Relaxed structures from a DFT study of the reaction SnH3* + H* → SnH2* + H2(g) (elimination from an adsorbed fragment; the group's H leaves with the other site's H) at the two atoms of one dimer (Ge-SnH3 and Ge-H) on otherwise H-covered Si(001)-2×1

They can include metastable forms, forms that only their symmetry keeps from distorting, and reference structures, such as a clean host or a free molecule. Many lattices were held, and may come from another functional. Learned potentials proposed many of the starting structures, and made any amorphous part.

A slab (2 Ge, 48 H, 110 Si and 1 Sn atoms), relaxed in r2SCAN+rVV10 with the first 64 atoms held:
161
Lattice="15.3748 0 0 0 15.3748 0 0 0 25" pbc="T T F"
H 1.922 0.789 6
H 5.766 0.789 6
H 9.609 0.789 6
H 13.453 0.789 6
H 1.922 3.055 6
H 5.766 3.055 6
H 9.609 3.055 6
H 13.453 3.055 6
H 1.922 4.633 6
H 5.766 4.633 6
H 9.609 4.633 6
H 13.453 4.633 6
H 1.922 6.899 6
H 5.766 6.899 6
H 9.609 6.899 6
H 13.453 6.899 6
H 1.922 8.476 6
H 5.766 8.476 6
H 9.609 8.476 6
H 13.453 8.476 6
H 1.922 10.742 6
H 5.766 10.742 6
H 9.609 10.742 6
H 13.453 10.742 6
H 1.922 12.32 6
H 5.766 12.32 6
H 9.609 12.32 6
H 13.453 12.32 6
H 1.922 14.586 6
H 5.766 14.586 6
H 9.609 14.586 6
H 13.453 14.586 6
Si 1.922 1.922 6.968
Si 5.766 1.922 6.968
Si 9.609 1.922 6.968
Si 13.453 1.922 6.968
Si 1.922 5.766 6.968
Si 5.766 5.766 6.968
Si 9.609 5.766 6.968
Si 13.453 5.766 6.968
Si 1.922 9.609 6.968
Si 5.766 9.609 6.968
Si 9.609 9.609 6.968
Si 13.453 9.609 6.968
Si 1.922 13.453 6.968
Si 5.766 13.453 6.968
Si 9.609 13.453 6.968
Si 13.453 13.453 6.968
Si 0 1.922 8.327
Si 3.844 1.922 8.327
Si 7.687 1.922 8.327
Si 11.531 1.922 8.327
Si 0 5.766 8.327
Si 3.844 5.766 8.327
Si 7.687 5.766 8.327
Si 11.531 5.766 8.327
Si 0 9.609 8.327
Si 3.844 9.609 8.327
Si 7.687 9.609 8.327
Si 11.531 9.609 8.327
Si 0 13.453 8.327
Si 3.844 13.453 8.327
Si 7.687 13.453 8.327
Si 11.531 13.453 8.327
Si 3.876 0 9.682
Si 7.654 0 9.682
Si 11.564 0 9.681
Si 15.342 0 9.682
Si 3.874 3.842 9.679
Si 7.654 3.842 9.679
Si 11.566 3.842 9.679
Si 15.344 3.842 9.68
Si 3.88 7.687 9.686
Si 7.66 7.687 9.69
Si 11.558 7.687 9.69
Si 15.338 7.687 9.686
Si 3.875 11.532 9.679
Si 7.654 11.532 9.679
Si 11.566 11.533 9.678
Si 15.344 11.532 9.68
Si 9.61 3.841 10.945
Si 9.61 11.534 10.945
Si 1.922 -0.001 10.954
Si 9.609 0 10.953
Si 1.922 3.843 10.953
Si 1.921 7.687 10.954
Si 9.609 7.687 10.978
Si 1.922 11.53 10.953
Si 5.765 0 11.121
Si 13.453 0 11.121
Si 5.763 3.838 11.114
Si 13.455 3.839 11.117
Si 5.771 7.686 11.13
Si 13.447 7.686 11.131
Si 5.763 11.536 11.115
Si 13.456 11.535 11.116
Si 1.922 1.921 12.266
Si 9.609 1.923 12.263
Si 1.921 5.765 12.268
Si 9.609 5.751 12.279
Si 1.921 9.609 12.268
Si 9.611 9.623 12.279
Si 1.922 13.451 12.267
Si 9.609 13.451 12.263
Si 5.763 1.921 12.521
Si 13.454 1.921 12.521
Si 5.76 5.752 12.52
Si 13.455 5.753 12.524
Si 5.76 9.621 12.52
Si 13.456 9.62 12.523
Si 5.764 13.453 12.521
Si 13.455 13.453 12.521
Si 0.11 1.921 13.76
Si 3.733 1.921 13.76
Si 7.797 1.913 13.755
Si 11.421 1.914 13.755
Si 7.788 5.707 13.755
Si 11.426 5.711 13.761
Si 0.11 5.763 13.762
Si 3.732 5.763 13.761
Si 0.11 9.61 13.762
Si 3.732 9.61 13.761
Si 7.789 9.668 13.754
Si 11.428 9.663 13.76
Si 0.11 13.452 13.76
Si 3.734 13.451 13.761
Si 7.798 13.461 13.755
Si 11.421 13.461 13.755
Si 0.718 -0.001 14.978
Si 3.126 -0.001 14.977
Si 8.407 0 14.974
Si 10.813 0 14.974
Si 0.718 3.841 14.979
Si 3.125 3.842 14.979
Si 8.405 3.813 14.996
Si 10.812 3.814 14.997
Si 0.717 7.686 14.978
Si 3.127 7.686 14.978
Ge 8.314 7.687 14.954
Ge 10.907 7.687 14.977
Si 0.718 11.531 14.979
Si 3.125 11.531 14.98
Si 8.407 11.561 14.996
Si 10.814 11.561 14.997
H 0.185 -0.001 16.372
H 3.66 -0.001 16.372
H 7.869 -0.001 16.367
H 11.35 0.001 16.367
H 0.183 3.84 16.373
H 3.661 3.842 16.373
H 7.861 3.816 16.387
H 11.354 3.816 16.388
H 0.184 7.686 16.372
H 3.661 7.686 16.372
H 0.183 11.532 16.373
H 3.661 11.532 16.374
H 7.861 11.556 16.386
H 11.355 11.558 16.389
Sn 9.583 7.683 17.226
H 9.594 6.253 18.167
H 9.591 9.105 18.178
